Relaxed point defects in PbHf3O8 (P2)

Each is one defect in a periodic cell, named by the atoms that it adds and removes. Nearby atoms may have rearranged, and its site needn't be the most stable one. Unless it was free, the lattice is the bulk crystal's, which may come from another functional.

Nb in place of one Hf atom (Hf23NbO64Pb8, charge +1), loosely relaxed in r2SCAN:
96
Lattice="9.8934 -5.7962 0.0523 -9.8934 -5.7962 -0.0523 -0.0006 -5.7962 -10.5366" pbc="T T T"
O -3.848 -12.198 -9.601
O 1.128 -12.217 -9.587
O 6.082 -12.205 -9.566
O -3.575 -9.22 -9.61
O 1.389 -9.221 -9.589
O 6.341 -9.212 -9.556
O 1.12 -6.424 -9.606
O 1.422 -15.031 -9.544
O -1.365 -13.821 -8.838
O 3.576 -13.823 -8.791
O -1.367 -8.04 -8.846
O 3.578 -8.009 -8.812
O -1.147 -10.951 -8.749
O -6.143 -10.89 -8.722
O 3.809 -10.944 -8.724
O 8.779 -10.948 -8.679
Hf -4.936 -12.664 -7.903
Hf -0.016 -12.614 -7.906
Hf 4.964 -12.614 -7.877
Nb -7.424 -9.667 -7.944
Hf -2.481 -9.671 -7.917
Hf 2.472 -9.665 -7.892
Hf 7.427 -9.67 -7.867
Hf -0.012 -6.867 -7.936
O -3.835 -10.948 -7.102
O 1.138 -10.944 -7.059
O 1.196 -5.098 -7.111
O 1.371 -13.823 -6.993
O 6.093 -10.951 -7.032
O -3.583 -8.028 -6.998
O 1.367 -8.01 -6.971
O 6.312 -8.04 -6.937
O -6.371 -9.237 -6.293
O -1.135 -12.207 -6.216
O 3.821 -12.22 -6.195
O -1.397 -9.216 -6.225
O 3.555 -9.222 -6.194
O 8.518 -9.22 -6.172
O -1.097 -6.405 -6.232
O 3.828 -6.423 -6.177
Pb -4.935 -10.531 -5.29
Pb -0.004 -10.513 -5.266
Hf -7.432 -7.601 -5.307
Hf -2.465 -7.614 -5.286
Pb -0.013 -4.729 -5.255
Pb 4.947 -10.524 -5.236
Hf 2.481 -7.635 -5.244
Hf 7.433 -7.629 -5.215
O -3.549 -9.217 -4.358
O 1.408 -3.438 -4.355
O 1.128 -12.209 -4.319
O 1.394 -9.219 -4.31
O 6.353 -9.231 -4.3
O -3.815 -6.419 -4.345
O 1.131 -6.408 -4.331
O 6.09 -6.42 -4.292
O -6.308 -8.034 -3.619
O -1.359 -8.033 -3.574
O -1.138 -10.948 -3.473
O 3.586 -8.033 -3.526
O 8.541 -8.042 -3.513
O -1.142 -5.17 -3.469
O 3.811 -5.153 -3.463
O 3.806 -10.953 -3.443
Hf -4.95 -6.84 -2.666
Hf -0.009 -12.626 -2.635
Hf -2.476 -9.664 -2.648
Hf 2.476 -9.67 -2.613
Hf 0.002 -6.84 -2.633
Hf 4.954 -6.83 -2.614
Hf -2.474 -3.887 -2.649
Hf 2.47 -3.873 -2.632
O 1.134 -10.95 -1.781
O -3.803 -5.172 -1.829
O 1.14 -5.158 -1.802
O 6.085 -5.155 -1.771
O -3.588 -8.033 -1.727
O 1.359 -8.036 -1.682
O 6.298 -8.042 -1.68
O 1.359 -2.237 -1.721
O -6.076 -6.41 -0.966
O -1.129 -6.421 -0.953
O -1.4 -9.22 -0.94
O 3.538 -9.234 -0.892
O 3.821 -6.414 -0.924
O 8.753 -6.422 -0.901
O -1.408 -3.436 -0.945
O 3.55 -3.425 -0.935
Pb -0.011 -10.529 -0.002
Hf -2.481 -7.614 -0.013
Hf 2.484 -7.603 0.009
Pb -4.935 -4.731 -0.045
Pb -0.002 -4.729 -0.007
Pb 4.953 -4.712 0.02
Hf -2.484 -1.834 -0.03
Hf 2.467 -1.839 -0.002

Nb in place of one Hf atom (Hf23NbO64Pb8, charge -1), loosely relaxed in r2SCAN:
96
Lattice="9.8934 -5.7962 0.0523 -9.8934 -5.7962 -0.0523 -0.0006 -5.7962 -10.5366" pbc="T T T"
Hf 2.526 -13.404 -10.478
O -3.871 -12.207 -9.608
O 1.141 -12.211 -9.59
O 6.095 -12.201 -9.573
O -3.563 -9.25 -9.625
O 1.407 -9.272 -9.593
O 6.358 -9.228 -9.575
O 1.183 -6.526 -9.511
O 1.54 -14.889 -9.359
O -1.355 -13.842 -8.882
O -1.353 -8.082 -8.866
O 3.686 -13.804 -8.784
O 3.599 -8.036 -8.813
O -1.143 -10.973 -8.749
O -6.126 -10.902 -8.71
O 3.821 -10.934 -8.718
O 8.693 -11.058 -8.478
Hf -0.034 -6.848 -7.956
Hf -4.934 -12.671 -7.905
Hf -0.002 -12.652 -7.924
Hf 4.988 -12.587 -7.868
Nb -7.398 -9.68 -7.904
Hf -2.475 -9.688 -7.931
Hf 2.464 -9.662 -7.883
Hf 7.45 -9.677 -7.872
O -3.835 -10.954 -7.11
O 1.13 -10.953 -7.077
O 1.38 -13.816 -6.953
O 6.106 -10.936 -7.007
O -3.56 -8.021 -7.032
O 1.362 -8.036 -6.953
O 1.222 -5.111 -7.049
O 6.304 -8.033 -6.926
O -1.153 -12.216 -6.266
O -6.322 -9.197 -6.261
O 3.822 -12.202 -6.191
O -1.416 -9.24 -6.23
O 3.551 -9.211 -6.189
O 8.526 -9.217 -6.168
O 3.815 -6.422 -6.182
O -1.045 -6.46 -6.135
Pb -4.947 -10.541 -5.299
Pb -0.014 -10.528 -5.278
Hf -7.426 -7.599 -5.307
Hf -2.477 -7.606 -5.304
Pb 4.949 -10.5 -5.245
Hf 2.452 -7.626 -5.249
Hf 7.451 -7.625 -5.215
Pb -0.016 -4.747 -5.234
O 1.056 -12.269 -4.428
O -3.598 -9.189 -4.4
O -3.826 -6.408 -4.357
O 1.42 -3.464 -4.352
O 1.378 -9.214 -4.317
O 6.348 -9.218 -4.302
O 1.133 -6.427 -4.274
O 6.09 -6.416 -4.3
O -6.341 -8.03 -3.59
O -1.379 -8.027 -3.623
O -1.183 -10.96 -3.516
O 3.789 -10.936 -3.484
O 8.541 -8.071 -3.537
O 3.592 -8.025 -3.545
O 3.807 -5.156 -3.46
O -1.149 -5.184 -3.448
Hf -2.52 -9.655 -2.7
Hf -4.995 -6.807 -2.685
Hf -2.471 -3.882 -2.654
Hf 0.008 -12.61 -2.62
Hf 2.454 -9.674 -2.616
Hf -0.029 -6.89 -2.604
Hf 4.953 -6.834 -2.625
Hf 2.454 -3.894 -2.624
O 1.223 -11.068 -2.021
O -3.712 -8.016 -1.75
O -3.83 -5.155 -1.844
O 1.133 -5.189 -1.802
O 6.073 -5.156 -1.786
O 6.276 -8.056 -1.685
O 1.336 -2.286 -1.703
O 1.354 -8.056 -1.64
O -1.514 -9.028 -1.138
O 8.702 -6.509 -0.983
O -6.102 -6.41 -0.965
O -1.156 -6.381 -0.95
O 3.512 -9.255 -0.873
O 3.837 -6.425 -0.927
O -1.428 -3.469 -0.945
O 3.532 -3.463 -0.925
Hf -2.513 -7.63 -0.075
Pb -0.014 -10.399 -0.03
Pb -4.946 -4.74 -0.038
Pb -0.004 -4.736 -0.009
Pb 4.959 -4.72 0.015
Hf 2.453 -1.85 0.011
Hf -2.476 -1.839 -0.042

Nb in place of one Hf atom (Hf23NbO64Pb8, charge -3), loosely relaxed in r2SCAN:
96
Lattice="9.8934 -5.7962 0.0523 -9.8934 -5.7962 -0.0523 -0.0006 -5.7962 -10.5366" pbc="T T T"
Pb -4.957 -10.505 -10.559
Hf 2.478 -13.385 -10.453
Pb -0.014 -10.611 -10.493
Hf 2.451 -7.657 -10.514
O -3.888 -12.207 -9.625
O 6.117 -12.199 -9.583
O 1.422 -9.328 -9.599
O -3.548 -9.247 -9.622
O 6.295 -9.186 -9.59
O 1.117 -6.59 -9.576
O 1.091 -12.281 -9.488
O 1.557 -14.906 -9.376
O -1.386 -13.818 -9.029
O -1.354 -8.09 -8.864
O 3.714 -13.785 -8.813
O 3.564 -8.044 -8.786
O -1.173 -11.013 -8.708
O -6.105 -10.902 -8.73
O 3.819 -10.939 -8.703
O 8.685 -11.013 -8.467
Hf -4.979 -12.648 -7.931
Hf 5 -12.593 -7.871
Nb -7.404 -9.681 -7.895
Hf -2.473 -9.696 -7.911
Hf 2.429 -9.702 -7.865
Hf 7.427 -9.597 -7.932
Hf -0.048 -6.823 -7.924
Hf -0.131 -12.781 -7.799
O 1.321 -5.204 -7.225
O -3.851 -10.957 -7.113
O 1.106 -10.995 -7.067
O 6.137 -10.909 -7.029
O -3.586 -8.041 -7.025
O 1.418 -13.837 -6.931
O 1.341 -8.068 -6.946
O 6.191 -8.025 -6.913
O 8.609 -8.704 -6.562
O -6.3 -9.2 -6.257
O 3.862 -12.205 -6.189
O -1.232 -12.045 -6.216
O -1.433 -9.26 -6.222
O 3.516 -9.248 -6.172
O -1.111 -6.59 -6.208
O 3.794 -6.42 -6.181
Pb -4.964 -10.555 -5.297
Pb -0.001 -10.497 -5.265
Pb 4.968 -10.496 -5.267
Hf -7.385 -7.616 -5.256
Hf -2.479 -7.626 -5.299
Hf 7.43 -7.589 -5.255
Pb -0.102 -4.56 -5.264
Hf 2.434 -7.621 -5.245
O 1.074 -12.256 -4.442
O 6.469 -9.279 -4.388
O -3.593 -9.238 -4.413
O -3.818 -6.399 -4.358
O 1.378 -9.214 -4.295
O 6.066 -6.427 -4.289
O 1.186 -6.47 -4.227
O 1.564 -3.353 -4.238
O -1.367 -8.074 -3.616
O 8.568 -8.084 -3.591
O -6.244 -8 -3.564
O 3.616 -8.036 -3.552
O -1.166 -10.978 -3.496
O 3.814 -10.896 -3.482
O 3.82 -5.165 -3.438
O -1.212 -5.282 -3.259
Hf -2.523 -9.686 -2.708
Hf -0.021 -6.856 -2.659
Hf -4.978 -6.758 -2.673
Hf 0.037 -12.628 -2.639
Hf 2.456 -9.655 -2.597
Hf 4.938 -6.836 -2.599
Hf -2.436 -3.892 -2.649
Hf 2.472 -3.898 -2.593
O 1.243 -11.079 -2.037
O -3.709 -8.016 -1.812
O 6.062 -5.172 -1.781
O -3.813 -5.134 -1.804
O 6.28 -8.056 -1.687
O 1.171 -5.205 -1.741
O 1.354 -2.282 -1.685
O 1.35 -8.069 -1.618
O -1.591 -9.111 -1.104
O 8.711 -6.538 -1.011
O 3.52 -9.226 -0.874
O -6.108 -6.393 -0.949
O -1.11 -6.448 -0.9
O 3.819 -6.421 -0.911
O -1.406 -3.492 -0.926
O 3.573 -3.439 -0.9
Hf -2.541 -7.61 -0.135
Pb -0.013 -10.409 -0.028
Pb 4.951 -4.734 0.026
Hf -2.451 -1.856 -0.037

Nb in place of one Hf atom (Hf23NbO64Pb8, charge -2, atomic moments summing to 0.9 μB), loosely relaxed in r2SCAN:
96
Lattice="9.8934 -5.7962 0.0523 -9.8934 -5.7962 -0.0523 -0.0006 -5.7962 -10.5366" pbc="T T T"
Hf 2.461 -13.386 -10.475
Pb -0.015 -10.603 -10.492
Hf 2.455 -7.646 -10.518
O -3.877 -12.205 -9.622
O 6.103 -12.204 -9.58
O 1.404 -9.294 -9.593
O -3.554 -9.236 -9.616
O 6.294 -9.185 -9.587
O 1.087 -6.525 -9.629
O 1.501 -14.978 -9.462
O 1.085 -12.287 -9.489
O -1.388 -13.819 -9.01
O -1.357 -8.082 -8.864
O 3.658 -13.798 -8.813
O 3.551 -8.03 -8.786
O -1.174 -11.009 -8.708
O -6.112 -10.896 -8.739
O 3.81 -10.944 -8.709
O 8.718 -10.982 -8.582
Hf -4.982 -12.643 -7.928
Hf 4.983 -12.609 -7.876
Nb -7.42 -9.68 -7.919
Hf -2.476 -9.693 -7.908
Hf 2.432 -9.704 -7.869
Hf 7.416 -9.603 -7.928
Hf -0.039 -6.846 -7.92
Hf -0.131 -12.769 -7.798
O 1.305 -5.202 -7.262
O -3.85 -10.958 -7.11
O 1.11 -10.996 -7.061
O 6.129 -10.92 -7.044
O 1.339 -8.056 -6.952
O -3.599 -8.048 -7.014
O 1.408 -13.846 -6.946
O 6.191 -8.031 -6.925
O 8.594 -8.733 -6.55
O -6.328 -9.22 -6.27
O -1.154 -6.55 -6.271
O 3.859 -12.214 -6.191
O -1.218 -12.057 -6.196
O 3.519 -9.256 -6.175
O -1.419 -9.245 -6.226
O 3.795 -6.423 -6.18
Pb -4.962 -10.551 -5.295
Pb 0.001 -10.494 -5.265
Pb 4.964 -10.512 -5.264
Hf -7.387 -7.62 -5.256
Hf -2.473 -7.628 -5.3
Hf 7.419 -7.599 -5.26
Pb -0.09 -4.559 -5.264
Hf 2.447 -7.629 -5.239
O 1.112 -12.223 -4.382
O -3.57 -9.251 -4.401
O 6.465 -9.286 -4.387
O -3.812 -6.406 -4.356
O 1.388 -9.227 -4.293
O 6.063 -6.431 -4.29
O 1.185 -6.474 -4.243
O 1.551 -3.333 -4.225
O -1.358 -8.075 -3.603
O 8.563 -8.069 -3.577
O -6.225 -8.008 -3.578
O -1.149 -10.976 -3.481
O 3.82 -10.91 -3.459
O 3.613 -8.044 -3.542
O 3.819 -5.163 -3.439
O -1.208 -5.275 -3.266
Hf -2.502 -9.69 -2.696
Hf -4.955 -6.779 -2.667
Hf -0.011 -6.84 -2.665
Hf 0.027 -12.64 -2.647
Hf 2.464 -9.658 -2.594
Hf 4.939 -6.834 -2.599
Hf -2.441 -3.895 -2.648
Hf 2.478 -3.891 -2.593
O 1.189 -11.024 -1.916
O -3.647 -8.028 -1.801
O 6.069 -5.167 -1.778
O -3.802 -5.145 -1.798
O 6.289 -8.047 -1.685
O 1.172 -5.194 -1.739
O 1.362 -2.26 -1.688
O 1.353 -8.066 -1.636
O -1.527 -9.185 -1.033
O 8.73 -6.492 -0.971
O -6.095 -6.397 -0.953
O 3.532 -9.219 -0.882
O -1.102 -6.46 -0.899
O 3.811 -6.417 -0.913
O -1.399 -3.473 -0.93
O 3.576 -3.421 -0.9
Hf -2.529 -7.602 -0.106
Pb -0.026 -10.477 -0.022
Pb -4.951 -4.707 -0.027
Pb 4.946 -4.733 0.025
Hf -2.46 -1.854 -0.033

Nb in place of one Hf atom (Hf23NbO64Pb8, atomic moments summing to 0.9 μB), loosely relaxed in r2SCAN:
96
Lattice="9.8934 -5.7962 0.0523 -9.8934 -5.7962 -0.0523 -0.0006 -5.7962 -10.5366" pbc="T T T"
Hf 2.507 -13.404 -10.501
O -3.862 -12.208 -9.605
O 1.134 -12.217 -9.589
O 6.086 -12.206 -9.569
O -3.567 -9.239 -9.619
O 1.392 -9.245 -9.59
O 6.348 -9.224 -9.566
O 1.148 -6.473 -9.565
O 1.488 -14.962 -9.447
O -1.363 -13.834 -8.863
O -1.362 -8.064 -8.857
O 3.633 -13.811 -8.788
O -1.148 -10.965 -8.751
O 3.586 -8.024 -8.814
O -6.133 -10.9 -8.717
O 3.814 -10.94 -8.721
O 8.737 -11.008 -8.581
Hf -4.938 -12.67 -7.902
Hf -0.011 -12.636 -7.917
Hf 4.974 -12.604 -7.871
Nb -7.411 -9.678 -7.928
Hf -2.48 -9.683 -7.923
Hf 2.466 -9.665 -7.888
Hf 7.437 -9.677 -7.87
Hf -0.024 -6.86 -7.949
O -3.836 -10.955 -7.107
O 1.133 -10.951 -7.069
O 1.209 -5.105 -7.079
O 1.375 -13.821 -6.975
O 6.1 -10.946 -7.019
O -3.572 -8.026 -7.016
O 1.363 -8.022 -6.965
O 6.307 -8.039 -6.933
O -6.343 -9.213 -6.282
O -1.146 -12.215 -6.242
O 3.82 -12.21 -6.192
O -1.409 -9.232 -6.226
O 3.552 -9.218 -6.193
O 8.521 -9.222 -6.17
O -1.074 -6.435 -6.188
O 3.818 -6.425 -6.18
Pb -4.946 -10.535 -5.299
Pb -0.009 -10.526 -5.274
Hf -7.429 -7.605 -5.31
Hf -2.472 -7.613 -5.296
Pb 4.946 -10.514 -5.24
Hf 2.463 -7.634 -5.248
Hf 7.439 -7.631 -5.215
Pb -0.017 -4.742 -5.244
O 1.092 -12.242 -4.372
O -3.578 -9.205 -4.381
O -3.821 -6.415 -4.354
O 1.415 -3.456 -4.358
O 1.384 -9.221 -4.316
O 6.347 -9.226 -4.302
O 1.129 -6.421 -4.305
O 6.087 -6.419 -4.299
O -6.325 -8.036 -3.606
O -1.372 -8.032 -3.598
O -1.166 -10.957 -3.498
O 3.796 -10.948 -3.463
O 8.539 -8.056 -3.526
O 3.586 -8.032 -3.537
O -1.148 -5.18 -3.46
O 3.807 -5.158 -3.463
Hf -2.503 -9.663 -2.678
Hf -4.973 -6.827 -2.68
Hf -2.475 -3.887 -2.654
Hf -0.002 -12.62 -2.627
Hf 2.462 -9.676 -2.615
Hf -0.013 -6.869 -2.619
Hf 4.951 -6.836 -2.622
Hf 2.461 -3.887 -2.631
O 1.177 -11.017 -1.902
O -3.817 -5.166 -1.838
O 1.135 -5.176 -1.804
O 6.076 -5.159 -1.782
O 6.285 -8.051 -1.684
O -3.651 -8.025 -1.742
O 1.356 -8.049 -1.661
O 1.346 -2.266 -1.715
O -1.469 -9.126 -1.044
O -6.088 -6.414 -0.968
O -1.146 -6.404 -0.955
O 3.524 -9.247 -0.886
O 8.725 -6.467 -0.941
O 3.828 -6.423 -0.928
O -1.417 -3.453 -0.949
O 3.537 -3.447 -0.93
Pb -0.021 -10.465 -0.022
Hf -2.501 -7.624 -0.044
Pb -4.942 -4.737 -0.043
Pb -0.004 -4.735 -0.009
Pb 4.953 -4.721 0.016
Hf -2.484 -1.838 -0.037
Hf 2.458 -1.844 0.003
